Relaxed structures: amorphous Si20Ge5Te41.2Se33.8

A learned potential made each cell by melting and quenching, and set its density. DFT then relaxed only the atoms.

A cell of the glass (Ge4Se27Si16Te33), relaxed in r2SCAN-D3:
80
Lattice="14.15 0 0 0 14.15 0 0 0 14.15" pbc="T T T"
Se 12.692 0.603 0.046
Si 0.767 10.36 0.442
Te 4.073 4.495 0.467
Se 2.007 12.291 0.524
Te 5.591 2.156 0.719
Si 7.451 7.813 0.78
Se 7.976 5.614 0.996
Te 8.654 0.492 1.128
Se 1.942 8.59 1.217
Se 5.906 11.306 1.469
Te 12.782 10.934 1.692
Si 5.811 5.651 1.811
Se 5.424 7.884 1.79
Se 9.055 8.948 1.94
Si 8.153 11.046 1.854
Si 12.956 1.095 2.274
Te 12.422 3.528 2.291
Ge 1.588 12.845 2.788
Te 13.788 7.353 2.89
Se 0.954 0.995 3.034
Si 9.503 14.042 3.399
Si 4.77 11.033 3.488
Se 1.583 5.812 3.695
Se 0.12 11.217 3.718
Te 3.047 9.161 3.842
Se 11.769 14.022 3.815
Se 8.939 11.837 3.871
Se 3.706 13.031 3.902
Te 5.75 4.714 4.142
Te 7.845 6.375 4.922
Te 11.944 6.381 4.885
Te 8.683 1.415 5.244
Te 6.442 10.581 5.376
Te 10.857 8.829 5.493
Te 4.139 2.063 5.793
Te 0.973 4.522 5.9
Te 6.318 0.239 5.985
Te 4.219 9.403 6.53
Te 0.684 8.594 6.595
Se 12.659 11.954 6.702
Si 13.689 6.383 6.895
Se 2.642 0.41 7.04
Si 12.639 9.693 7.127
Te 4.591 6.651 7.406
Ge 7.417 6.189 7.497
Te 12.788 1.456 7.771
Te 7.248 3.599 7.776
Se 9.183 11.92 8.076
Si 11.419 11.974 8.644
Se 12.632 6.212 8.751
Te 0.464 3.133 8.952
Te 8.191 8.459 8.982
Si 2.388 1.473 9.077
Se 1.762 10.849 9.153
Te 12.003 9.669 9.541
Se 5.201 13.197 9.649
Se 4.183 2.735 9.718
Se 10.35 3.982 9.765
Te 11.776 0.01 9.909
Te 4.716 7.562 10.018
Si 8.136 3.59 10.107
Te 8.496 11.062 10.395
Ge 3.111 12.372 10.371
Se 1.645 0.073 10.742
Si 5.214 1.011 10.85
Te 7.71 1.262 11.015
Te 2.148 7.271 10.956
Ge 8.388 7.136 11.239
Si 1.837 9.748 11.176
Se 7.181 5.078 11.53
Si 10.977 4.52 11.908
Se 3.594 10.846 12.14
Te 10.739 6.984 12.322
Se 13.147 4.015 12.449
Se 14.085 10.019 12.467
Te 6.994 8.812 12.65
Te 4.154 0.643 13.152
Se 9.911 3.148 13.384
Si 12.059 2.803 14.065
Te 9.226 12.243 14.078

A cell of the glass (Ge4Se27Si16Te33), relaxed in r2SCAN-D3:
80
Lattice="14.15 0 0 0 14.15 0 0 0 14.15" pbc="T T T"
Si 2.788 8.541 0.023
Te 7.258 12.746 0.035
Te 0.011 0.923 0.554
Te 6.415 1.15 0.658
Te 4.909 9.65 0.835
Te 10.179 7.577 1.075
Si 2.569 3.922 1.331
Te 10.664 2.988 1.448
Se 4.31 5.354 1.72
Se 0.404 4.568 1.786
Se 1.684 7.988 1.969
Ge 12.429 1.382 2.461
Te 7.896 7.89 2.553
Se 10.856 13.756 2.74
Se 2.744 2.24 2.883
Se 7.437 4.003 3.243
Si 3.161 6.681 3.163
Se 7.224 11.598 3.419
Se 10.907 10.198 3.645
Si 9.612 3.442 3.682
Te 4.978 12.736 3.746
Si 1.076 3.59 3.758
Se 14.054 12.406 3.772
Si 8.208 5.966 4.136
Se 4.755 8.01 4.148
Si 11.814 12.246 4.152
Se 10.397 5.447 4.504
Te 5.793 0.928 4.837
Te 13.286 2.373 4.761
Si 1.971 5.51 4.856
Se 9.783 1.758 5.234
Se 2.653 10.416 5.406
Te 0.03 6.972 5.558
Si 9.972 10.502 5.714
Te 7.455 10.583 5.821
Si 0.899 11.833 5.779
Ge 5.168 6.887 6.218
Se 10.922 12.534 6.232
Se 7.489 6.372 6.275
Te 3.721 4.756 6.481
Te 1.657 14.088 6.624
Ge 1.283 8.979 6.726
Se 10.723 8.747 6.976
Te 9.175 3.437 7.168
Se 13.727 10.604 7.153
Te 6.627 14.142 7.304
Se 12.938 3.768 8.101
Te 4.982 8.611 8.174
Te 5.967 2.274 8.73
Te 8.91 8.47 8.748
Te 3.174 13.197 8.721
Se 12.44 0.165 8.879
Te 2.424 8.1 8.892
Se 9.543 2.287 9.393
Se 8.974 12.478 9.42
Si 11.843 2.301 9.49
Si 13.661 4.532 10.135
Si 9.556 10.401 10.242
Se 1.803 4.471 10.254
Si 11.022 13.126 10.257
Te 13.072 6.935 10.581
Te 12.02 10.84 10.603
Te 1.045 13.251 10.607
Te 4.659 1.247 10.902
Se 4.536 11.105 11.428
Se 12.597 3.058 11.52
Te 7.429 7.301 12.004
Te 8.184 9.895 12.327
Ge 2.424 11.866 12.261
Te 6.774 2.365 12.407
Si 1.926 5.322 12.388
Te 10.562 0.106 12.465
Se 3.514 6.968 12.588
Te 13.775 6.197 13.136
Te 0.948 9.921 13.136
Te 9.522 5.901 13.2
Se 2.631 3.32 13.305
Si 5.011 11.75 13.588
Te 12.812 13.029 13.564
Se 3.324 13.203 14.046

A cell of the glass (Ge4Se27Si16Te33), relaxed in r2SCAN-D3:
80
Lattice="14.15 0 0 0 14.15 0 0 0 14.15" pbc="T T T"
Se 12.144 2.321 0.035
Se 4.322 5.195 0.041
Si 12.502 0.044 0.154
Se 8.426 1.723 0.197
Si 3.849 7.434 0.35
Si 10.026 7.594 0.302
Si 8.931 13.636 0.444
Te 8.311 5.882 1.037
Te 1.351 2.057 1.438
Si 10.294 2.266 1.402
Te 1.978 11.645 1.379
Si 1.825 9.249 1.656
Te 10.309 9.473 1.946
Se 3.774 8.153 2.536
Te 10.053 4.477 2.627
Te 12.82 13.46 2.553
Se 8.949 13.153 2.671
Si 10.641 0.514 2.982
Se 14.122 8.77 2.996
Te 14.122 3.815 3.136
Te 3.211 1.289 3.244
Te 2.196 5.479 3.309
Te 10.382 7.921 4.235
Si 0.829 7.269 4.471
Te 7.696 1.628 4.603
Se 7.343 10.352 4.67
Ge 1.576 0.434 5.072
Se 10.285 1.362 5.077
Te 1.122 12.024 5.15
Te 13.585 1.989 5.324
Si 9.345 9.774 5.622
Se 11.005 11.368 5.604
Te 13.089 6.228 5.814
Se 5.908 6.902 5.758
Se 2.219 8.468 5.835
Ge 6.574 9.067 6.521
Se 4.856 12.401 6.643
Te 7.079 2.902 6.907
Se 2.688 1.225 7.035
Te 8.9 4.973 7.093
Te 0.863 4.917 7.334
Se 8.68 13.516 7.547
Si 0.36 12.097 7.556
Si 10.721 12.534 7.558
Ge 2.381 6.985 7.697
Se 8.708 8.958 7.653
Te 4.597 10.124 7.831
Se 13.357 10.138 7.804
Te 12.816 14.046 7.8
Te 4.843 6.024 7.886
Te 10.937 3.533 8.129
Si 3.519 13.553 8.091
Se 1.964 12.269 9.207
Te 4.82 0.887 9.631
Se 10.677 11.554 9.629
Si 8.691 12.698 9.672
Te 12.228 6.979 9.789
Ge 13.911 8.943 9.797
Te 2.215 8.23 9.994
Se 6.999 11.344 10.364
Se 3.189 4.259 10.659
Te 0.076 1.679 11.04
Te 10.572 3.839 10.954
Se 8.407 0.302 11.101
Te 8.47 5.48 11.072
Te 5.588 7.513 11.139
Se 6.457 3.765 11.255
Te 0.889 4.151 11.859
Se 13.323 9.869 11.922
Si 6.832 13.015 11.909
Si 4.845 5.197 11.957
Si 11.841 8.116 11.998
Te 4.533 13.973 12.117
Te 9.482 8.937 12.384
Te 0.481 13.777 12.961
Se 10.792 12.949 13.411
Te 5.804 8.729 13.605
Se 12.047 6.689 13.804
Se 1.764 7.987 13.832
Se 7.225 12.253 14.033

A cell of the glass (Ge4Se27Si16Te33), relaxed in r2SCAN-D3:
80
Lattice="14.15 0 0 0 14.15 0 0 0 14.15" pbc="T T T"
Se 6.245 2.536 0.379
Si 2.147 9.074 0.644
Si 4.655 0.895 0.68
Se 5.841 13.077 0.801
Se 10.47 0.178 0.869
Si 12.384 13.138 1.325
Te 12.984 3.886 1.829
Se 1.593 7.254 1.897
Si 9.943 10.685 1.953
Se 8.918 3.858 2.193
Se 1.772 10.746 2.167
Se 12.153 11.091 2.38
Si 6.848 2.927 2.546
Te 9.509 8.277 2.586
Te 6.825 8.843 2.554
Te 13.854 0.356 2.793
Te 3.494 0.828 2.908
Si 5.634 13.69 3
Te 5.249 4.767 3.236
Se 8.861 12.091 3.443
Si 1.512 8.918 3.498
Se 7.203 1.044 3.803
Te 11.916 5.345 3.883
Si 7.222 10.697 4.199
Si 9.871 3.877 4.285
Se 5.346 11.994 4.481
Se 13.649 9.022 4.612
Te 14.148 12.546 4.777
Te 10.611 1.576 4.885
Se 3.343 8.875 4.862
Te 1.206 5.528 5.186
Ge 5.014 4.312 5.778
Te 3.059 2.609 5.902
Se 1.908 13.695 6.015
Te 8.686 5.179 6.127
Si 14.012 7.409 6.207
Se 7.544 9.573 6.156
Te 12.834 2.566 6.334
Si 2.718 7.223 6.324
Te 7.003 3.214 6.988
Te 11.809 6.651 7.107
Te 11.308 11.03 7.221
Te 8.128 13.678 7.156
Te 4.795 6.362 7.359
Ge 8.727 11.164 7.492
Se 1.255 8.034 7.9
Te 1.623 3.495 8.092
Si 0.919 13.945 8.107
Te 12.673 0.529 8.169
Se 4.648 12.632 8.203
Te 11.644 8.853 8.784
Te 9.739 2.387 8.916
Te 0.878 11.631 9.082
Ge 6.801 12.909 9.238
Te 2.225 1.311 9.642
Se 7.888 10.845 9.726
Si 3.331 11.557 9.7
Te 7.804 6.175 9.797
Se 3.842 9.321 9.976
Si 8.945 1.102 10.939
Si 10.61 3.691 10.885
Te 10.366 6.208 10.854
Se 6.757 0.399 10.991
Se 12.871 3.273 11.005
Se 10.482 13.557 11.024
Te 6.698 7.686 11.795
Se 3.624 12.274 11.854
Te 13.499 5.521 12.101
Ge 3.202 9.953 12.164
Te 4.007 5.164 12.374
Se 9.301 2.708 12.523
Se 1.011 9.317 12.823
Se 3.162 1.139 13.143
Si 10.752 12.947 13.205
Se 13.034 12.676 13.338
Te 9.346 10.896 13.645
Te 6.392 5.783 13.703
Te 2.498 3.527 13.875
Te 11.732 5.55 14.138
Se 4.33 9.163 14.054

A cell of the glass (Ge4Se27Si16Te33), relaxed in r2SCAN-D3:
80
Lattice="14.15 0 0 0 14.15 0 0 0 14.15" pbc="T T T"
Si 6.152 11.127 0.023
Te 2.492 4.118 0.135
Se 7.782 9.586 0.471
Se 6.888 13.207 0.581
Te 2.183 13.175 0.677
Te 12.148 3.579 1.026
Se 4.605 10.333 1.536
Te 4.712 1.798 2.223
Te 4.88 4.52 2.197
Te 0.797 0.481 2.588
Se 12.766 9.673 2.661
Te 11.334 5.307 3.008
Se 9.47 11.758 2.992
Se 7.351 4.402 3.287
Te 1.03 4.685 3.717
Te 0.827 10.515 3.709
Si 2.868 1.274 3.88
Se 6.783 7.921 4.053
Ge 11.1 10.631 4.143
Te 3.036 8.88 4.453
Si 12.907 4.193 4.648
Se 12.474 1.955 5.042
Si 7.17 5.836 4.991
Te 7.528 11.677 5.028
Se 3.48 13.529 5.004
Se 10.25 8.705 5.26
Te 2.358 3.116 5.523
Si 8.027 9.214 5.487
Se 12.247 12.149 5.639
Te 6.913 1.302 5.692
Si 13.902 10.674 6.079
Se 9.039 5.758 6.364
Se 5.656 5.466 6.7
Te 2.693 7.447 6.685
Si 4.982 14.094 6.701
Te 9.08 14.127 6.732
Se 12.545 4.995 6.765
Se 13.239 8.72 6.919
Si 12.284 2.752 7.182
Se 1.483 11.315 7.37
Te 5.61 11.852 7.484
Si 7.382 6.575 7.72
Se 7.395 8.859 7.675
Te 0.283 14.088 8.031
Se 3.881 1.325 8.211
Ge 1.14 8.948 8.261
Te 10.193 1.948 8.4
Se 13.972 2.375 8.694
Te 10.961 6.919 9.398
Se 11.32 11.696 9.427
Ge 2.662 13.776 9.646
Se 7.132 6.2 9.983
Si 13.131 12.993 9.982
Te 6.095 2.413 10.199
Te 0.258 7.049 10.178
Te 2.707 5.906 10.417
Te 7.942 13.111 10.599
Te 12.313 4.964 10.807
Si 8.999 7.248 10.929
Se 8.576 9.51 10.993
Te 11.84 0.756 11.245
Si 10.316 12.722 11.23
Se 1.843 1.297 11.333
Te 8.281 3.676 11.57
Te 0.467 11.734 11.553
Te 4.776 10.894 12.078
Se 5.264 1.118 12.217
Si 7.259 0.135 12.737
Si 0.937 13.933 12.75
Ge 3.105 6.297 13
Si 9.456 9.86 13.085
Te 9.287 6.225 13.229
Se 10.57 11.871 13.318
Te 8.976 1.798 13.52
Te 13.897 4.875 13.529
Se 13.061 0.477 13.575
Te 5.5 7.058 13.619
Te 11.209 8.205 13.703
Se 1.949 8.328 13.68
Si 4.073 9.132 13.786

A cell of the glass (Ge4Se27Si16Te33), relaxed in r2SCAN-D3:
80
Lattice="14.15 0 0 0 14.15 0 0 0 14.15" pbc="T T T"
Te 10.202 8.782 0.103
Te 0.426 9.501 0.291
Te 13.068 5.759 0.445
Ge 4.626 11.059 0.61
Ge 7.2 0.434 0.715
Te 7.235 10.877 0.769
Te 11.028 11.299 0.878
Se 7.832 2.687 1.394
Si 2.392 8.26 1.495
Te 3.624 13.207 1.631
Se 11.632 2.951 2.224
Se 4.145 9.371 2.272
Si 0.004 5.567 2.727
Se 9.395 6.056 2.662
Te 7.461 12.855 2.66
Se 1.222 3.61 2.819
Se 13.901 0.174 3.048
Te 12.27 10.422 3.152
Si 13.55 2.397 3.414
Te 5.764 4.67 3.521
Si 10.867 4.601 3.617
Te 1.413 7.46 3.63
Si 8.027 5.348 4.378
Se 12.662 5.735 4.453
Se 10.447 -0.001 4.552
Te 10.2 10.264 4.935
Si 12.663 0.221 4.994
Te 6.613 0.805 5.206
Se 9.524 3.846 5.303
Te 4.739 6.645 5.263
Se 13.161 2.35 5.673
Te 6.1 10.779 5.7
Te 2.944 13.338 5.702
Te 7.356 7.015 6.125
Si 10.751 12.477 6.077
Si 5.361 13.083 6.415
Se 12.997 12.732 6.535
Te 2.914 1.776 6.671
Te 2.106 10.083 6.916
Te 10.901 7.553 7.033
Te 7.16 2.454 7.357
Te 0.971 7.567 7.413
Te 4.697 9.549 7.714
Se 9.376 12.77 7.847
Te 12.855 9.067 8.197
Ge 4.946 1.545 8.315
Se 5.41 13.37 8.669
Se 0.626 4.047 9.143
Te 10.696 5.679 9.063
Se 8.285 8.886 9.096
Te 10.658 11.442 9.649
Se 1.074 0.553 9.876
Se 7.214 4.83 10.037
Se 3.796 5.978 10.255
Si 9.568 7.485 10.396
Se 4.362 2.243 10.505
Se 0.35 11.221 10.588
Si 1.747 5.126 10.792
Se 11.656 13.77 10.794
Si 0.373 2.495 10.856
Si 5.191 4.316 10.967
Se 0.464 7.023 11.221
Si 13.868 13.389 11.177
Te 7.647 10.111 11.264
Te 8.14 1.828 11.608
Si 7.978 6.352 11.66
Te 11.386 8.653 11.759
Te 12.465 2.116 12.121
Te 6.174 7.972 12.349
Te 3.92 10.844 12.259
Se 1.746 3.562 12.428
Ge 1.431 11.348 12.682
Te 9.104 13.968 13.224
Se 5.456 4.329 13.258
Se 9.118 5.264 13.303
Si 7.625 3.526 13.434
Se 0.472 13.433 13.358
Si 0.707 7.07 13.454
Te 4.781 0.513 13.812
Se 2.855 6.641 14.116
